Relaxed structures from a DFT study of W on Hf's site next to a vacancy of O in HfO2 (P21/c)

They can include metastable forms and reference structures, such as a clean host or a free molecule. Learned potentials proposed many of the starting structures, and made any amorphous part.

A periodic cell (Hf47O95W, charge +1, net moment 1 μB), relaxed in r2SCAN:
143
Lattice="-4.2421 10.3633 -5.2226 4.2421 10.3633 5.2226 11.0983 -5.1817 -5.2226" pbc="T T T"
Hf 7.744 7.568 -8.932
O 6.181 6.428 -7.851
O 6.69 4.009 -7.676
O 6.677 9.112 -7.728
O 8.484 1.725 -7.028
O 8.455 6.839 -7.016
O 3.402 6.894 -7.025
Hf 5.096 8.007 -6.78
Hf 5.106 2.829 -6.743
Hf -0.021 7.994 -6.744
Hf 7.308 0.227 -6.307
Hf 2.195 5.404 -6.312
W 7.277 5.462 -6.317
Hf 2.195 10.583 -6.314
Hf 7.323 10.583 -6.317
O 9.031 -0.855 -6.034
O 3.912 4.305 -6.024
O 8.96 4.311 -5.991
O -1.204 9.494 -6.026
O 3.917 9.508 -6.045
O 9.016 9.463 -6.023
O 10.835 -3.84 -5.3
O 10.852 1.345 -5.337
O 5.745 1.37 -5.329
O 0.633 6.516 -5.332
O 10.835 6.515 -5.335
O 0.622 11.697 -5.331
O 5.75 11.674 -5.336
O 10.85 11.689 -5.347
O 6.268 3.912 -5.12
O 6.177 8.931 -5.127
O 1.112 9.032 -5.108
O 7.972 6.014 -4.492
O 8.054 0.876 -4.409
O 2.98 6.083 -4.442
O -2.177 11.243 -4.413
O 2.939 11.235 -4.414
O 8.044 11.203 -4.407
Hf 9.779 -0.199 -4.145
Hf 4.643 4.919 -4.136
Hf 9.768 4.955 -4.137
Hf 4.65 10.144 -4.139
Hf -0.454 10.153 -4.132
Hf 9.786 10.153 -4.136
Hf 9.763 15.329 -4.133
Hf 6.883 2.387 -3.695
Hf 11.987 2.376 -3.702
Hf 1.758 7.557 -3.7
Hf 6.912 7.567 -3.718
Hf 11.987 7.553 -3.699
Hf 1.765 12.739 -3.698
Hf 6.88 12.729 -3.692
Hf 12.002 12.737 -3.7
O 8.616 -1.731 -3.427
O 3.479 3.453 -3.417
O 8.587 3.48 -3.395
O 8.622 8.62 -3.433
O -1.64 8.658 -3.407
O 3.469 8.659 -3.417
O -1.641 13.808 -3.406
O 3.481 13.827 -3.412
O 8.622 13.808 -3.423
O 5.328 6.452 -2.845
O 5.304 1.258 -2.723
O 10.418 1.261 -2.725
O 0.184 6.447 -2.722
O 10.402 6.436 -2.731
O 0.186 11.624 -2.72
O 5.306 11.622 -2.723
O 10.421 11.646 -2.729
O 5.313 16.804 -2.72
O 5.8 -1.259 -2.497
O 0.677 3.928 -2.498
O 5.786 3.921 -2.496
O 10.911 3.923 -2.498
O 0.676 9.11 -2.492
O 5.807 9.111 -2.508
O 10.908 9.121 -2.498
O 0.669 14.286 -2.494
O 5.802 14.288 -2.497
O 2.496 1.721 -1.801
O 7.616 1.728 -1.804
O 12.733 1.711 -1.803
O 2.52 6.889 -1.821
O 7.635 6.886 -1.824
O 12.717 6.911 -1.796
O 2.501 12.088 -1.798
O 7.627 12.095 -1.798
O 2.506 17.269 -1.81
Hf -0.899 2.813 -1.521
Hf 4.22 2.799 -1.511
Hf 9.341 2.802 -1.515
Hf -0.919 8.014 -1.517
Hf 4.227 7.998 -1.543
Hf 9.346 7.991 -1.518
Hf -0.876 13.168 -1.516
Hf 4.225 13.174 -1.519
Hf 1.323 0.218 -1.079
Hf 1.324 5.407 -1.095
Hf 6.455 5.394 -1.104
Hf 11.551 5.395 -1.088
Hf 1.329 10.582 -1.089
Hf 6.444 10.585 -1.09
Hf 1.333 15.765 -1.098
O 3.038 4.305 -0.805
O 8.162 4.307 -0.797
O 13.275 4.313 -0.804
O 3.041 9.483 -0.806
O 8.167 9.499 -0.817
O 3.049 14.682 -0.806
O 4.878 6.507 -0.159
O 9.989 6.519 -0.109
O 4.863 11.698 -0.106
O 0.247 3.849 0.11
O 5.36 3.846 0.115
O 10.476 3.837 0.117
O 0.215 9.04 0.116
O 5.358 9.029 0.108
O 10.478 9.038 0.117
O 0.247 14.206 0.106
O 5.364 14.215 0.118
O 0.238 19.39 0.129
O 12.296 6.047 0.817
O 2.067 6.05 0.805
O 7.185 6.052 0.798
O 2.058 11.225 0.812
O 7.178 11.232 0.81
O 2.066 16.424 0.804
Hf 3.784 4.961 1.079
Hf 8.903 4.962 1.093
Hf 3.786 10.142 1.09
Hf 8.899 10.153 1.09
Hf 3.787 15.33 1.093
Hf 6.01 7.556 1.51
Hf 11.114 7.558 1.524
Hf 5.989 12.729 1.526
O 2.605 8.64 1.807
O 7.728 8.644 1.801
O 2.606 13.823 1.804
O 4.437 6.439 2.477
O 4.419 11.619 2.512
O 4.923 9.107 2.728
Hf 3.356 7.99 3.697

A periodic cell (Hf47O95W, net moment 2 μB), relaxed in r2SCAN:
143
Lattice="-4.2421 10.3633 -5.2226 4.2421 10.3633 5.2226 11.0983 -5.1817 -5.2226" pbc="T T T"
Hf 7.757 7.54 -8.9
O 6.151 6.434 -7.873
O 6.668 3.954 -7.723
O 6.674 9.113 -7.718
O 8.481 1.721 -7.026
O 3.39 6.9 -7.015
O 8.475 6.894 -7.022
Hf 5.111 2.83 -6.752
Hf 5.122 7.977 -6.753
Hf -0.021 7.99 -6.745
Hf 7.31 0.221 -6.308
Hf 2.197 5.403 -6.309
W 7.208 5.464 -6.259
Hf 2.202 10.578 -6.311
Hf 7.319 10.585 -6.316
O 9.034 -0.862 -6.03
O 3.9 4.297 -6.025
O 8.962 4.309 -5.999
O -1.198 9.495 -6.034
O 3.919 9.5 -6.039
O 9.029 9.497 -6.03
O 10.843 -3.848 -5.304
O 5.742 1.348 -5.335
O 10.849 1.346 -5.335
O 0.629 6.516 -5.33
O 10.851 6.514 -5.337
O 0.624 11.699 -5.335
O 5.742 11.682 -5.337
O 10.849 11.699 -5.344
O 6.251 3.865 -5.125
O 1.114 9.029 -5.107
O 6.189 8.96 -5.118
O 8.031 6.071 -4.466
O 8.054 0.867 -4.407
O 2.972 6.074 -4.432
O -2.168 11.234 -4.422
O 2.936 11.235 -4.411
O 8.041 11.213 -4.41
Hf 9.757 4.963 -4.152
Hf 9.781 -0.216 -4.135
Hf 4.659 4.937 -4.148
Hf -0.453 10.149 -4.132
Hf 4.647 10.144 -4.139
Hf 9.783 10.153 -4.135
Hf 9.776 15.323 -4.123
Hf 6.88 2.376 -3.7
Hf 11.983 2.379 -3.704
Hf 1.755 7.553 -3.696
Hf 6.906 7.566 -3.727
Hf 11.987 7.554 -3.699
Hf 1.758 12.743 -3.697
Hf 6.875 12.73 -3.693
Hf 11.987 12.75 -3.696
O 8.619 -1.74 -3.423
O 3.488 3.45 -3.425
O 8.583 3.478 -3.401
O -1.633 8.645 -3.417
O 8.616 8.641 -3.422
O 3.467 8.654 -3.416
O -1.634 13.816 -3.423
O 3.48 13.827 -3.415
O 8.597 13.815 -3.426
O 5.324 6.454 -2.826
O 5.305 1.257 -2.725
O 10.416 1.261 -2.726
O 0.186 6.44 -2.721
O 10.41 6.438 -2.729
O 0.193 11.621 -2.725
O 5.299 11.624 -2.724
O 10.416 11.629 -2.728
O 5.31 16.803 -2.72
O 5.797 -1.258 -2.496
O 0.68 3.924 -2.493
O 5.792 3.927 -2.502
O 10.908 3.925 -2.499
O 0.676 9.109 -2.492
O 5.799 9.117 -2.504
O 10.915 9.112 -2.493
O 0.673 14.289 -2.5
O 5.796 14.29 -2.496
O 2.5 1.726 -1.802
O 7.616 1.726 -1.803
O 12.727 1.722 -1.804
O 2.514 6.895 -1.813
O 7.631 6.892 -1.816
O 12.725 6.906 -1.794
O 2.503 12.09 -1.799
O 7.624 12.086 -1.804
O 2.502 17.266 -1.807
Hf -0.891 2.809 -1.512
Hf 4.223 2.805 -1.518
Hf 9.339 2.806 -1.52
Hf -0.929 8.022 -1.512
Hf 4.228 7.998 -1.541
Hf 9.345 7.989 -1.52
Hf -0.911 13.154 -1.52
Hf 4.223 13.175 -1.52
Hf 1.325 0.218 -1.083
Hf 1.319 5.405 -1.088
Hf 6.453 5.399 -1.106
Hf 11.554 5.395 -1.087
Hf 1.328 10.584 -1.09
Hf 6.445 10.585 -1.091
Hf 1.323 15.76 -1.093
O 3.044 4.313 -0.813
O 8.159 4.309 -0.801
O 13.275 4.312 -0.804
O 3.046 9.489 -0.808
O 8.164 9.494 -0.81
O 3.045 14.681 -0.807
O 4.879 6.511 -0.153
O 9.987 6.515 -0.11
O 4.867 11.699 -0.108
O 0.249 3.845 0.118
O 5.361 3.848 0.11
O 10.471 3.839 0.115
O 0.225 9.041 0.113
O 5.359 9.027 0.109
O 10.478 9.03 0.119
O 0.245 14.208 0.114
O 5.358 14.215 0.12
O 0.246 19.393 0.109
O 7.183 6.05 0.8
O 12.293 6.04 0.82
O 2.066 6.053 0.807
O 2.067 11.229 0.811
O 7.178 11.227 0.813
O 2.06 16.417 0.809
Hf 3.786 4.962 1.081
Hf 8.903 4.963 1.091
Hf 3.789 10.144 1.088
Hf 8.902 10.148 1.089
Hf 3.779 15.331 1.095
Hf 6.008 7.554 1.512
Hf 11.126 7.554 1.53
Hf 5.998 12.735 1.525
O 2.606 8.643 1.802
O 7.728 8.638 1.801
O 2.611 13.819 1.809
O 4.434 6.442 2.48
O 4.426 11.619 2.51
O 4.925 9.108 2.721
Hf 3.354 7.993 3.695

A periodic cell (Hf47O95W, charge -1, net moment 3 μB), relaxed in r2SCAN:
143
Lattice="-4.2421 10.3633 -5.2226 4.2421 10.3633 5.2226 11.0983 -5.1817 -5.2226" pbc="T T T"
Hf 7.723 7.513 -8.895
O 6.071 6.542 -8.053
O 6.63 3.895 -7.794
O 6.671 9.129 -7.725
O 8.475 1.749 -7.009
O 3.359 6.917 -7.02
O 8.465 6.9 -6.985
Hf 5.134 2.864 -6.767
Hf 5.126 7.964 -6.768
Hf -0.018 7.99 -6.749
Hf 7.307 0.228 -6.312
Hf 2.206 5.402 -6.304
Hf 2.208 10.572 -6.309
Hf 7.307 10.582 -6.31
O 9.034 -0.857 -6.043
O 3.921 4.316 -6.015
O 9.094 4.368 -6.038
O -1.185 9.499 -6.038
O 3.923 9.494 -6.033
O 9.045 9.529 -6.047
W 7.459 5.532 -5.827
O 10.867 -3.861 -5.367
O 10.856 1.341 -5.332
O 5.74 1.359 -5.336
O 0.622 6.517 -5.336
O 5.657 6.536 -5.295
O 10.867 6.518 -5.329
O 0.629 11.697 -5.335
O 5.739 11.702 -5.335
O 10.841 11.708 -5.328
O 6.273 3.867 -5.094
O 1.121 9.026 -5.107
O 6.241 9.034 -5.12
O 8.057 0.88 -4.42
O 2.924 6.035 -4.395
O -2.173 11.221 -4.417
O 2.94 11.231 -4.409
O 8.044 11.217 -4.398
Hf 9.774 -0.219 -4.133
Hf 4.673 4.969 -4.127
Hf 9.798 4.956 -4.145
Hf -0.458 10.145 -4.131
Hf 4.663 10.136 -4.144
Hf 9.775 10.149 -4.136
Hf 9.797 15.344 -4.106
Hf 6.877 2.371 -3.699
Hf 11.992 2.37 -3.69
Hf 6.883 7.531 -3.738
Hf 1.759 7.552 -3.694
Hf 11.993 7.556 -3.702
Hf 1.758 12.737 -3.695
Hf 6.88 12.739 -3.689
Hf 11.965 12.779 -3.684
O 8.621 8.579 -3.478
O 8.563 -1.684 -3.419
O 3.485 3.453 -3.418
O 8.595 3.483 -3.414
O -1.613 8.623 -3.432
O 3.482 8.633 -3.421
O -1.637 13.801 -3.409
O 3.475 13.832 -3.415
O 8.554 13.854 -3.419
O 5.304 1.252 -2.728
O 10.411 1.263 -2.724
O 0.187 6.437 -2.718
O 5.297 6.441 -2.703
O 10.417 6.43 -2.739
O 0.194 11.617 -2.724
O 5.299 11.622 -2.725
O 10.414 11.599 -2.719
O 5.297 16.803 -2.728
O 5.786 -1.253 -2.499
O 0.684 3.925 -2.494
O 5.79 3.918 -2.488
O 10.918 3.916 -2.484
O 0.691 9.107 -2.493
O 5.797 9.108 -2.51
O 10.904 9.098 -2.496
O 0.677 14.286 -2.492
O 5.789 14.293 -2.491
O 7.659 6.835 -1.894
O 2.506 1.722 -1.809
O 7.619 1.722 -1.805
O 12.723 1.738 -1.789
O 2.498 6.908 -1.787
O 12.724 6.912 -1.799
O 2.503 12.091 -1.798
O 7.628 12.093 -1.805
O 2.501 17.266 -1.807
Hf -0.885 2.807 -1.52
Hf 4.22 2.804 -1.521
Hf 9.339 2.812 -1.518
Hf -0.9 8.005 -1.52
Hf 4.229 7.989 -1.527
Hf 9.343 7.976 -1.542
Hf -0.923 13.158 -1.515
Hf 4.223 13.177 -1.521
Hf 1.329 0.214 -1.098
Hf 1.321 5.396 -1.08
Hf 6.435 5.394 -1.094
Hf 11.564 5.396 -1.079
Hf 1.328 10.583 -1.09
Hf 6.449 10.592 -1.106
Hf 1.317 15.764 -1.077
O 3.045 4.311 -0.802
O 8.148 4.3 -0.798
O 13.279 4.32 -0.807
O 3.051 9.502 -0.816
O 8.156 9.475 -0.834
O 3.043 14.683 -0.81
O 4.866 6.513 -0.107
O 9.971 6.521 -0.126
O 4.873 11.698 -0.121
O 0.237 3.833 0.119
O 5.358 3.847 0.119
O 10.463 3.851 0.117
O 0.263 9.031 0.131
O 5.365 9.024 0.102
O 10.469 9.037 0.108
O 0.244 14.211 0.119
O 5.352 14.21 0.116
O 0.263 19.398 0.082
O 2.059 6.033 0.827
O 12.274 6.047 0.81
O 7.193 6.072 0.782
O 2.074 11.228 0.812
O 7.181 11.225 0.799
O 2.053 16.405 0.82
Hf 3.779 4.948 1.104
Hf 8.901 4.966 1.087
Hf 3.795 10.145 1.079
Hf 8.902 10.147 1.079
Hf 3.776 15.337 1.09
Hf 5.999 7.554 1.52
Hf 11.12 7.558 1.523
Hf 6.008 12.74 1.517
O 2.62 8.635 1.796
O 7.722 8.643 1.795
O 2.618 13.814 1.798
O 4.429 6.435 2.502
O 4.436 11.621 2.484
O 4.929 9.108 2.709
Hf 3.353 7.999 3.702
